Relaxed structures from a DFT study of interstitial W in Si (Fd-3m)

They can include metastable forms and reference structures, such as a clean host or a free molecule. Learned potentials proposed many of the starting structures, and made any amorphous part.

A periodic cell (Si256W), relaxed in DD-r2SCAN (8.5% exact exchange):
257
Lattice="-10.8755 10.8755 10.8755 10.8755 -10.8755 10.8755 10.8755 10.8755 -10.8755" pbc="T T T"
Si 9.507 6.805 -6.789
Si 6.804 9.508 -6.789
Si 5.435 5.435 -5.437
Si 8.148 8.148 -5.429
Si 9.514 4.077 -4.077
Si 14.951 4.078 -4.08
Si 6.791 6.792 -4.073
Si 12.222 6.788 -4.069
Si 4.076 9.514 -4.077
Si 9.507 9.507 -4.086
Si 6.788 12.223 -4.069
Si 10.873 2.718 -2.718
Si 16.31 2.72 -2.721
Si 8.155 5.435 -2.716
Si 13.593 5.435 -2.716
Si 5.435 8.156 -2.716
Si 10.868 8.159 -2.718
Si 2.717 10.874 -2.718
Si 8.158 10.869 -2.718
Si 5.434 13.594 -2.716
Si 2.719 16.311 -2.721
Si 9.514 1.358 -1.358
Si 14.952 1.361 -1.36
Si 6.796 4.076 -1.357
Si 12.232 4.077 -1.358
Si 4.076 6.797 -1.357
Si 9.514 6.796 -1.357
Si 1.358 9.515 -1.358
Si 6.796 9.514 -1.358
Si 4.076 12.233 -1.358
Si 1.36 14.952 -1.36
Si 10.875 0 0.001
Si 16.312 0.007 0.002
Si 2.748 2.748 -0.029
Si 8.154 2.716 0.003
Si 13.593 2.719 0
Si 5.44 5.441 0.001
Si 10.873 5.437 0.001
Si 2.716 8.154 0.003
Si 8.156 8.157 0.001
Si -0.001 10.876 0.001
Si 5.436 10.874 0.001
Si 2.718 13.593 0
Si 0.006 16.313 0.002
Si 1.406 1.406 1.313
Si 9.516 -1.359 1.36
Si 14.957 -1.357 1.362
Si 6.793 1.357 1.362
Si 12.234 1.359 1.36
Si 17.68 1.368 1.351
Si 4.087 4.087 1.372
Si 9.514 4.077 1.361
Si 14.952 4.079 1.358
Si 1.357 6.794 1.362
Si 6.798 6.799 1.362
Si 12.233 6.798 1.359
Si -1.36 9.516 1.36
Si 4.077 9.515 1.361
Si 9.516 9.516 1.36
Si 1.359 12.235 1.36
Si 6.798 12.234 1.359
Si -1.358 14.957 1.362
Si 4.079 14.952 1.358
Si 1.367 17.68 1.351
Si 10.875 -2.718 2.719
Si 16.312 -2.717 2.726
W -0.001 0 2.719
Si 2.746 0 2.719
Si 8.156 0 2.719
Si 13.594 0 2.719
Si 19.004 0 2.719
Si -0.001 2.747 2.719
Si 5.438 2.717 2.726
Si 10.875 2.718 2.719
Si 16.312 2.717 2.712
Si 2.716 5.438 2.726
Si 8.157 5.439 2.721
Si 13.593 5.439 2.717
Si -0.001 8.157 2.719
Si 5.438 8.157 2.721
Si 10.875 8.157 2.719
Si -2.719 10.876 2.719
Si 2.718 10.876 2.719
Si 8.157 10.876 2.719
Si -0.001 13.594 2.719
Si 5.438 13.594 2.717
Si -2.717 16.313 2.726
Si 2.716 16.313 2.712
Si 0 19.004 2.719
Si 9.514 -4.077 4.077
Si 14.952 -4.079 4.08
Si 1.406 -1.406 4.125
Si 6.793 -1.357 4.076
Si 12.234 -1.359 4.078
Si -1.407 1.406 4.125
Si 4.07 1.368 4.087
Si 9.516 1.359 4.078
Si 14.957 1.357 4.076
Si 1.367 4.071 4.087
Si 6.798 4.079 4.08
Si 12.236 4.077 4.077
Si -1.358 6.794 4.076
Si 4.079 6.799 4.08
Si 9.517 6.798 4.08
Si -4.078 9.515 4.077
Si 1.359 9.516 4.078
Si 6.798 9.517 4.08
Si -1.36 12.235 4.078
Si 4.077 12.236 4.077
Si -4.08 14.952 4.08
Si 1.357 14.957 4.076
Si 10.873 -5.437 5.437
Si 8.154 -2.716 5.435
Si 13.593 -2.719 5.438
Si 5.438 0.007 5.436
Si 10.875 0 5.437
Si 16.312 -0.007 5.436
Si 2.727 2.727 5.446
Si 8.157 2.719 5.438
Si 13.596 2.716 5.435
Si 0.006 5.438 5.436
Si 5.44 5.44 5.439
Si 10.877 5.437 5.437
Si -2.717 8.154 5.435
Si 2.718 8.158 5.438
Si 8.159 8.159 5.44
Si -5.438 10.874 5.437
Si -0.001 10.876 5.437
Si 5.436 10.877 5.437
Si -2.719 13.593 5.438
Si 2.716 13.597 5.435
Si -0.007 16.313 5.436
Si 2.748 -2.748 5.468
Si -0.001 0 5.466
Si -2.749 2.748 5.467
Si 9.514 -6.796 6.796
Si 14.951 -6.8 6.798
Si 6.797 -4.076 6.795
Si 12.232 -4.077 6.796
Si 9.514 -1.358 6.796
Si 4.087 -1.347 6.806
Si 1.368 1.368 6.79
Si 6.798 1.361 6.798
Si 12.236 1.358 6.796
Si -1.348 4.087 6.806
Si 4.083 4.084 6.803
Si 9.518 4.077 6.796
Si 14.954 4.076 6.795
Si -4.077 6.797 6.795
Si 1.36 6.799 6.798
Si 6.799 6.799 6.798
Si 12.236 6.796 6.796
Si -6.797 9.514 6.796
Si -1.359 9.515 6.796
Si 4.076 9.518 6.796
Si 9.518 9.518 6.801
Si -4.077 12.233 6.796
Si 1.358 12.236 6.796
Si 6.796 12.236 6.796
Si 8.155 -5.435 8.154
Si 13.593 -5.435 8.154
Si 5.44 -2.718 8.16
Si 10.873 -2.718 8.156
Si 2.716 0.007 8.157
Si 8.157 0.002 8.158
Si 0.006 2.717 8.157
Si 5.44 2.72 8.159
Si 10.877 2.718 8.156
Si -2.719 5.441 8.16
Si 2.719 5.44 8.159
Si 8.157 5.435 8.154
Si -5.436 8.156 8.154
Si 0.001 8.157 8.158
Si 5.434 8.157 8.154
Si 10.882 8.159 8.156
Si -2.719 10.874 8.156
Si 2.718 10.877 8.156
Si 8.158 10.882 8.156
Si -5.435 13.594 8.154
Si 9.507 -9.508 9.524
Si 6.791 -6.792 9.511
Si 12.222 -6.789 9.508
Si 4.076 -4.076 9.516
Si 9.514 -4.077 9.515
Si 1.357 -1.357 9.513
Si 6.798 -1.357 9.518
Si -1.358 1.357 9.513
Si 4.079 1.361 9.518
Si 9.517 1.36 9.517
Si -4.077 4.076 9.516
Si 1.36 4.079 9.518
Si 6.799 4.078 9.519
Si -6.792 6.792 9.511
Si -1.358 6.799 9.518
Si 4.078 6.799 9.519
Si 9.528 6.788 9.508
Si -9.508 9.508 9.524
Si -4.077 9.514 9.515
Si 1.36 9.517 9.517
Si 6.788 9.528 9.508
Si -6.789 12.223 9.508
Si 8.127 8.127 10.846
Si 8.148 -8.149 10.867
Si 5.435 -5.435 10.875
Si 10.868 -5.437 10.878
Si 2.716 -2.716 10.873
Si 8.156 -2.718 10.876
Si -0.001 0 10.876
Si 5.438 0.002 10.877
Si -2.717 2.716 10.873
Si 2.718 2.719 10.877
Si 8.159 2.721 10.878
Si -5.436 5.435 10.875
Si 0.001 5.439 10.877
Si 5.434 5.435 10.876
Si -8.149 8.148 10.867
Si -2.718 8.157 10.876
Si 2.721 8.159 10.878
Si -5.438 10.869 10.878
Si 9.507 -6.805 12.227
Si 6.796 -4.077 12.234
Si 4.077 -1.358 12.234
Si 1.359 1.359 12.235
Si 6.798 1.36 12.236
Si -1.359 4.077 12.234
Si 4.076 4.077 12.237
Si -4.077 6.796 12.234
Si 1.36 6.798 12.236
Si 6.788 6.788 12.247
Si -6.805 9.507 12.227
Si 9.469 9.469 12.188
Si 8.158 -5.437 13.588
Si 5.436 -2.718 13.593
Si 2.718 0 13.595
Si -0.001 2.718 13.595
Si 5.436 2.718 13.596
Si -2.719 5.437 13.593
Si 2.718 5.437 13.596
Si -5.438 8.159 13.588
Si 6.788 -6.789 14.942
Si -6.789 6.789 14.942
Si 4.076 -4.077 14.952
Si 1.359 -1.359 14.954
Si -1.36 1.359 14.954
Si 4.077 1.358 14.955
Si -4.077 4.077 14.952
Si 1.358 4.077 14.955
Si 5.434 -5.435 16.313
Si 2.718 -2.719 16.312
Si -0.001 0 16.313
Si -2.719 2.719 16.312
Si 2.716 2.716 16.316
Si -5.435 5.435 16.313
Si 1.357 1.357 17.676
Si 2.716 -0.007 19.032
Si -0.007 2.717 19.032
Si -0.001 0 21.723

A periodic cell (Si256W, charge +1, net moment 1 μB), relaxed in r2SCAN:
257
Lattice="-10.8885 10.8885 10.8885 10.8885 -10.8885 10.8885 10.8885 10.8885 -10.8885" pbc="T T T"
Si 8.161 10.913 -8.141
Si 9.512 6.796 -6.79
Si 6.818 9.518 -6.799
Si 8.158 8.154 -5.436
Si 9.524 4.078 -4.08
Si 6.798 6.797 -4.076
Si 12.233 6.792 -4.068
Si 4.083 9.524 -4.084
Si 9.521 9.518 -4.096
Si 6.786 12.233 -4.064
Si 5.442 2.724 -2.721
Si 10.888 2.72 -2.721
Si 8.166 5.441 -2.72
Si 13.612 5.439 -2.717
Si 5.442 8.166 -2.72
Si 10.884 8.17 -2.719
Si 2.722 10.887 -2.723
Si 8.172 10.884 -2.721
Si 5.433 13.613 -2.712
Si 9.527 1.359 -1.36
Si 14.97 1.365 -1.36
Si 6.805 4.08 -1.358
Si 12.246 4.081 -1.359
Si 4.081 6.806 -1.359
Si 9.523 6.806 -1.36
Si 1.361 9.526 -1.361
Si 6.805 9.524 -1.361
Si 4.077 12.246 -1.355
Si 10.888 -0.001 -0.001
Si 16.329 0.004 0.004
Si 8.166 2.72 0.001
Si 13.608 2.722 0.001
Si 2.746 2.77 -0.024
Si -0.005 5.447 0.004
Si 5.449 5.449 -0.002
Si 10.887 5.445 -0.001
Si 2.721 8.166 0.001
Si 8.165 8.167 0.002
Si 0.001 10.888 -0.001
Si 5.445 10.887 0
Si 2.718 13.61 0.004
Si 0.002 16.327 -0.002
Si 1.426 1.364 1.296
Si 1.381 17.684 1.341
Si 9.529 -1.359 1.363
Si 14.971 -1.36 1.363
Si 6.807 1.359 1.362
Si 12.248 1.36 1.36
Si 17.706 1.367 1.352
Si 4.096 4.098 1.377
Si 9.527 4.083 1.361
Si 14.971 4.083 1.358
Si 1.359 6.806 1.363
Si 6.806 6.807 1.364
Si 12.249 6.805 1.36
Si -1.361 9.528 1.36
Si 4.083 9.526 1.361
Si 9.528 9.527 1.362
Si 1.359 12.248 1.363
Si 6.807 12.247 1.36
Si -1.359 14.97 1.362
Si 4.087 14.967 1.36
Si 10.888 -2.723 2.721
Si 16.329 -2.719 2.726
W -0.005 0.004 2.726
Si 2.786 -0.003 2.719
Si 8.168 0.002 2.724
Si 13.608 -0.001 2.722
Si -0.025 2.727 2.747
Si 5.452 2.723 2.726
Si 10.888 2.721 2.721
Si 16.331 2.716 2.717
Si -2.717 5.445 2.717
Si 2.718 5.447 2.726
Si 8.168 5.446 2.722
Si 13.61 5.443 2.721
Si 0 8.169 2.722
Si 5.443 8.166 2.723
Si 10.889 8.166 2.722
Si -2.722 10.889 2.721
Si 2.722 10.888 2.721
Si 8.167 10.887 2.722
Si -0.002 13.608 2.724
Si 5.446 13.608 2.721
Si -2.723 16.325 2.726
Si 2.724 16.327 2.719
Si 0.002 18.99 2.719
Si 9.527 -4.083 4.081
Si 14.97 -4.082 4.088
Si 1.426 -1.426 4.087
Si 6.807 -1.36 4.081
Si 12.248 -1.362 4.082
Si 4.092 1.376 4.099
Si 9.528 1.363 4.086
Si 14.972 1.358 4.08
Si 1.37 4.07 4.089
Si 6.81 4.086 4.086
Si 12.25 4.081 4.081
Si -1.358 6.805 4.08
Si 4.082 6.807 4.088
Si 9.529 6.806 4.083
Si -4.082 9.527 4.081
Si 1.361 9.528 4.082
Si 6.805 9.527 4.083
Si -1.364 12.248 4.086
Si 4.082 12.249 4.081
Si -4.087 14.966 4.086
Si 1.359 14.97 4.081
Si -1.444 1.443 4.166
Si 5.443 -5.443 5.446
Si 10.888 -5.443 5.442
Si 8.166 -2.721 5.443
Si 13.608 -2.721 5.445
Si -0.025 0.025 5.45
Si 5.452 0.003 5.445
Si 10.888 -0.001 5.444
Si 16.331 -0.005 5.438
Si 8.169 2.725 5.447
Si 13.61 2.719 5.441
Si 0.004 5.445 5.438
Si 5.447 5.446 5.444
Si 10.889 5.442 5.441
Si -2.719 8.166 5.441
Si 2.721 8.169 5.445
Si 8.168 8.167 5.444
Si -5.443 10.887 5.441
Si 0.001 10.889 5.444
Si 5.442 10.888 5.442
Si -2.726 13.608 5.447
Si 2.721 13.61 5.443
Si -0.004 16.325 5.445
Si 2.746 -2.747 5.492
Si 2.734 2.73 5.452
Si -2.789 2.789 5.511
Si 9.524 -6.802 6.8
Si 6.805 -4.081 6.803
Si 12.246 -4.081 6.804
Si 9.527 -1.362 6.806
Si 4.096 -1.345 6.82
Si 1.37 1.367 6.792
Si 6.81 1.364 6.809
Si 12.25 1.358 6.803
Si -1.345 4.102 6.825
Si 4.091 4.09 6.812
Si 9.531 4.085 6.808
Si 14.97 4.079 6.801
Si -4.08 6.806 6.801
Si 1.363 6.805 6.805
Si 6.807 6.808 6.805
Si 12.251 6.801 6.8
Si -6.802 9.526 6.8
Si -1.359 9.527 6.803
Si 4.081 9.53 6.804
Si 9.529 9.528 6.804
Si -4.086 12.246 6.808
Si 1.361 12.25 6.806
Si 6.802 12.252 6.8
Si 4.08 14.971 6.803
Si 8.166 -5.442 8.163
Si 13.612 -5.439 8.161
Si 5.449 -2.724 8.172
Si 10.887 -2.723 8.168
Si 2.718 0.004 8.17
Si 8.168 0 8.168
Si 0.004 2.716 8.168
Si 5.447 2.722 8.169
Si 10.889 2.719 8.164
Si 2.722 5.446 8.168
Si 8.164 5.445 8.168
Si 13.61 5.44 8.162
Si -2.725 5.454 8.177
Si -5.441 8.167 8.162
Si 0.001 8.166 8.166
Si 5.438 8.164 8.161
Si 10.891 8.164 8.161
Si -2.72 10.887 8.164
Si 2.722 10.889 8.168
Si 8.165 10.892 8.158
Si 5.441 13.61 8.163
Si 9.512 -9.512 9.519
Si 6.798 -6.799 9.519
Si 12.233 -6.791 9.514
Si 4.081 -4.081 9.528
Si 9.523 -4.082 9.528
Si 1.359 -1.36 9.528
Si 6.806 -1.358 9.53
Si -1.358 1.358 9.527
Si 4.082 1.365 9.529
Si 9.529 1.361 9.528
Si -4.08 4.079 9.529
Si 1.363 4.083 9.528
Si 6.807 4.083 9.53
Si 12.251 4.078 9.523
Si -6.794 6.794 9.516
Si -1.358 6.811 9.533
Si 4.082 6.807 9.529
Si 9.537 6.804 9.526
Si -9.507 9.507 9.518
Si -4.079 9.526 9.524
Si 1.362 9.527 9.527
Si 6.79 9.544 9.514
Si -6.804 12.24 9.526
Si 8.158 -8.158 10.876
Si 5.442 -5.443 10.888
Si 2.721 -2.721 10.888
Si 8.165 -2.72 10.89
Si 0 -0.001 10.891
Si 5.443 0.001 10.888
Si -2.719 2.719 10.888
Si 2.721 2.722 10.891
Si 8.168 2.721 10.89
Si -5.441 5.44 10.889
Si 0.001 5.443 10.888
Si 5.438 5.439 10.887
Si 8.118 8.142 10.864
Si -8.152 8.151 10.874
Si -2.722 8.17 10.892
Si 2.722 8.167 10.889
Si -5.439 10.885 10.887
Si 9.521 -6.818 12.24
Si 6.805 -4.083 12.247
Si 4.083 -1.361 12.248
Si 6.805 1.361 12.249
Si -1.359 4.081 12.249
Si -4.079 6.801 12.248
Si 1.362 6.805 12.25
Si -6.796 9.507 12.229
Si 9.524 9.462 12.184
Si 1.361 1.36 12.251
Si 4.081 4.081 12.253
Si 6.79 6.792 12.266
Si 5.445 -2.722 13.61
Si 2.722 -0.001 13.61
Si 0.001 2.721 13.611
Si 5.442 2.72 13.611
Si -2.72 5.442 13.61
Si 2.722 5.445 13.612
Si -5.439 8.164 13.608
Si 6.786 -6.786 14.955
Si 4.077 -4.077 14.968
Si 1.359 -1.359 14.97
Si -1.364 1.363 14.97
Si 4.082 1.359 14.972
Si -4.086 4.085 14.968
Si 1.361 4.083 14.972
Si -6.804 6.804 14.962
Si 5.434 -5.434 16.335
Si 2.718 -2.719 16.332
Si -0.002 0.002 16.33
Si -2.726 2.725 16.33
Si 2.721 2.72 16.332
Si 5.441 5.441 16.333
Si 1.359 1.359 17.692
Si 4.08 4.08 17.693
Si 2.724 -0.003 19.049
Si -0.004 2.723 19.047
Si 0.002 -0.003 21.713

A periodic cell (Si256W), relaxed in r2SCAN:
257
Lattice="-10.8885 10.8885 10.8885 10.8885 -10.8885 10.8885 10.8885 10.8885 -10.8885" pbc="T T T"
Si 9.518 6.813 -6.796
Si 6.813 9.519 -6.796
Si 5.441 5.442 -5.443
Si 8.157 8.158 -5.435
Si 9.525 4.081 -4.082
Si 14.969 4.083 -4.085
Si 6.799 6.799 -4.077
Si 12.236 6.796 -4.074
Si 4.081 9.526 -4.082
Si 9.518 9.519 -4.091
Si 6.796 12.237 -4.074
Si 10.886 2.721 -2.721
Si 16.33 2.723 -2.725
Si 8.165 5.442 -2.719
Si 13.61 5.441 -2.719
Si 5.441 8.166 -2.719
Si 10.881 8.169 -2.722
Si 2.721 10.887 -2.721
Si 8.168 10.882 -2.722
Si 5.441 13.61 -2.719
Si 9.526 1.36 -1.36
Si 14.969 1.363 -1.362
Si 6.805 4.081 -1.359
Si 12.247 4.081 -1.359
Si 4.08 6.805 -1.359
Si 9.525 6.804 -1.359
Si 1.359 9.526 -1.36
Si 6.804 9.526 -1.359
Si 4.081 12.247 -1.359
Si 1.362 14.97 -1.362
Si 10.888 0 0.001
Si 16.332 0.007 0.003
Si 8.163 2.719 0.003
Si 13.609 2.722 0
Si 2.751 2.752 -0.03
Si 5.447 5.447 0.001
Si 10.886 5.443 0.001
Si 2.719 8.164 0.003
Si 8.166 8.166 0.001
Si -0.001 10.888 0.001
Si 5.443 10.887 0.001
Si 2.722 13.609 0
Si 0.006 16.332 0.002
Si 1.409 1.409 1.313
Si 9.527 -1.361 1.362
Si 14.974 -1.359 1.364
Si 6.801 1.359 1.364
Si 12.249 1.361 1.362
Si 17.701 1.37 1.352
Si 4.092 4.092 1.374
Si 9.526 4.082 1.362
Si 14.969 4.084 1.36
Si 1.358 6.802 1.364
Si 6.806 6.807 1.364
Si 12.248 6.806 1.36
Si -1.361 9.527 1.362
Si 4.082 9.526 1.362
Si 9.527 9.528 1.361
Si 1.36 12.249 1.362
Si 6.806 12.248 1.36
Si -1.359 14.975 1.364
Si 4.083 14.97 1.36
Si 1.369 17.702 1.352
Si 10.888 -2.722 2.722
Si 16.332 -2.72 2.729
W -0.001 0 2.722
Si 2.749 0 2.722
Si 8.166 0 2.722
Si 13.61 0 2.722
Si 19.027 0 2.722
Si -0.001 2.749 2.722
Si 5.444 2.72 2.729
Si 10.888 2.722 2.722
Si 16.332 2.72 2.716
Si 2.719 5.445 2.729
Si 8.167 5.445 2.724
Si 13.609 5.445 2.72
Si -0.001 8.166 2.722
Si 5.445 8.167 2.724
Si 10.888 8.167 2.722
Si -2.722 10.888 2.722
Si 2.721 10.888 2.722
Si 8.166 10.888 2.722
Si -0.001 13.611 2.722
Si 5.444 13.61 2.72
Si -2.72 16.332 2.729
Si 2.719 16.332 2.716
Si -0.001 19.028 2.722
Si 9.526 -4.082 4.082
Si 14.969 -4.084 4.085
Si 1.408 -1.409 4.131
Si 6.801 -1.359 4.081
Si 12.249 -1.361 4.083
Si -1.41 1.409 4.131
Si 4.075 1.37 4.092
Si 9.527 1.361 4.083
Si 14.974 1.359 4.081
Si 1.369 4.075 4.092
Si 6.807 4.084 4.085
Si 12.25 4.082 4.082
Si -1.359 6.802 4.081
Si 4.084 6.807 4.085
Si 9.528 6.806 4.084
Si -4.083 9.526 4.082
Si 1.36 9.527 4.083
Si 6.806 9.529 4.084
Si -1.361 12.249 4.083
Si 4.082 12.251 4.082
Si -4.085 14.97 4.085
Si 1.358 14.975 4.081
Si 10.886 -5.444 5.444
Si 8.163 -2.72 5.442
Si 13.609 -2.722 5.444
Si 5.444 0.007 5.442
Si 10.888 0 5.444
Si 16.332 -0.007 5.442
Si 8.167 2.722 5.444
Si 13.612 2.719 5.442
Si 0.006 5.445 5.442
Si 5.446 5.447 5.445
Si 10.89 5.443 5.444
Si -2.72 8.164 5.442
Si 2.722 8.168 5.444
Si 8.169 8.169 5.447
Si -5.444 10.887 5.444
Si -0.001 10.888 5.444
Si 5.443 10.89 5.444
Si -2.723 13.609 5.444
Si 2.719 13.613 5.442
Si -0.007 16.332 5.442
Si 2.751 -2.752 5.474
Si -0.001 0 5.472
Si 2.73 2.731 5.453
Si -2.753 2.752 5.474
Si 9.525 -6.804 6.804
Si 14.969 -6.808 6.806
Si 6.805 -4.081 6.803
Si 12.247 -4.082 6.804
Si 9.526 -1.36 6.804
Si 4.092 -1.349 6.814
Si 1.369 1.37 6.798
Si 6.807 1.363 6.806
Si 12.25 1.36 6.804
Si -1.349 4.092 6.814
Si 4.088 4.089 6.811
Si 9.529 4.081 6.804
Si 14.971 4.081 6.803
Si -4.081 6.805 6.803
Si 1.362 6.807 6.806
Si 6.807 6.808 6.806
Si 12.251 6.804 6.804
Si -6.805 9.526 6.804
Si -1.36 9.526 6.804
Si 4.081 9.53 6.804
Si 9.529 9.53 6.809
Si -4.082 12.247 6.804
Si 1.359 12.251 6.804
Si 6.804 12.251 6.804
Si 8.165 -5.442 8.164
Si 13.61 -5.441 8.164
Si 5.447 -2.722 8.169
Si 10.886 -2.721 8.166
Si 2.719 0.007 8.167
Si 8.167 0.002 8.167
Si 0.006 2.72 8.167
Si 5.446 2.723 8.169
Si 10.89 2.721 8.166
Si -2.722 5.447 8.169
Si 2.722 5.447 8.169
Si 8.166 5.441 8.164
Si 13.611 5.442 8.164
Si -5.442 8.166 8.164
Si 0.001 8.167 8.167
Si 5.441 8.167 8.164
Si 10.895 8.169 8.166
Si -2.722 10.887 8.166
Si 2.721 10.89 8.166
Si 8.168 10.895 8.166
Si -5.442 13.61 8.164
Si 9.518 -9.519 9.535
Si 6.799 -6.8 9.522
Si 12.236 -6.796 9.519
Si 4.08 -4.081 9.527
Si 9.525 -4.081 9.527
Si 1.358 -1.359 9.524
Si 6.806 -1.359 9.529
Si -1.359 1.359 9.524
Si 4.084 1.363 9.529
Si 9.528 1.362 9.529
Si -4.081 4.081 9.528
Si 1.362 4.084 9.529
Si 6.807 4.083 9.53
Si -6.8 6.8 9.522
Si -1.359 6.807 9.529
Si 4.083 6.808 9.53
Si 9.539 6.796 9.519
Si -9.519 9.519 9.535
Si -4.082 9.526 9.527
Si 1.362 9.529 9.529
Si 6.796 9.54 9.519
Si -6.797 12.237 9.519
Si 8.157 -8.158 10.88
Si 5.441 -5.442 10.888
Si 10.881 -5.444 10.891
Si 2.719 -2.72 10.886
Si 8.166 -2.721 10.889
Si -0.001 0 10.889
Si 5.444 0.002 10.889
Si -2.72 2.719 10.886
Si 2.722 2.722 10.89
Si 8.168 2.724 10.891
Si -5.442 5.442 10.888
Si 0.001 5.445 10.889
Si 5.441 5.441 10.889
Si 8.136 8.136 10.859
Si -8.158 8.158 10.88
Si -2.721 8.166 10.889
Si 2.724 8.169 10.891
Si -5.444 10.882 10.891
Si 9.518 -6.813 12.241
Si 6.804 -4.081 12.248
Si 4.082 -1.36 12.249
Si 1.36 1.361 12.25
Si -1.36 4.082 12.249
Si -4.082 6.804 12.248
Si -6.814 9.519 12.241
Si 9.479 9.479 12.202
Si 6.806 1.362 12.251
Si 4.081 4.081 12.252
Si 1.362 6.806 12.251
Si 6.796 6.796 12.262
Si 8.168 -5.444 13.604
Si 5.443 -2.721 13.609
Si 2.721 0 13.611
Si -0.001 2.722 13.611
Si 5.443 2.721 13.613
Si -2.722 5.443 13.609
Si 2.721 5.443 13.613
Si -5.444 8.169 13.604
Si 6.796 -6.796 14.959
Si 4.081 -4.082 14.969
Si 1.36 -1.361 14.972
Si -1.361 1.361 14.972
Si 4.082 1.36 14.973
Si -4.082 4.081 14.969
Si 1.359 4.082 14.973
Si -6.797 6.796 14.959
Si 5.441 -5.441 16.333
Si 2.722 -2.722 16.332
Si -0.001 0 16.333
Si -2.723 2.722 16.332
Si 2.719 2.719 16.335
Si -5.442 5.441 16.332
Si 1.358 1.359 17.697
Si 2.719 -0.007 19.055
Si -0.007 2.72 19.055
Si -0.001 0 21.75
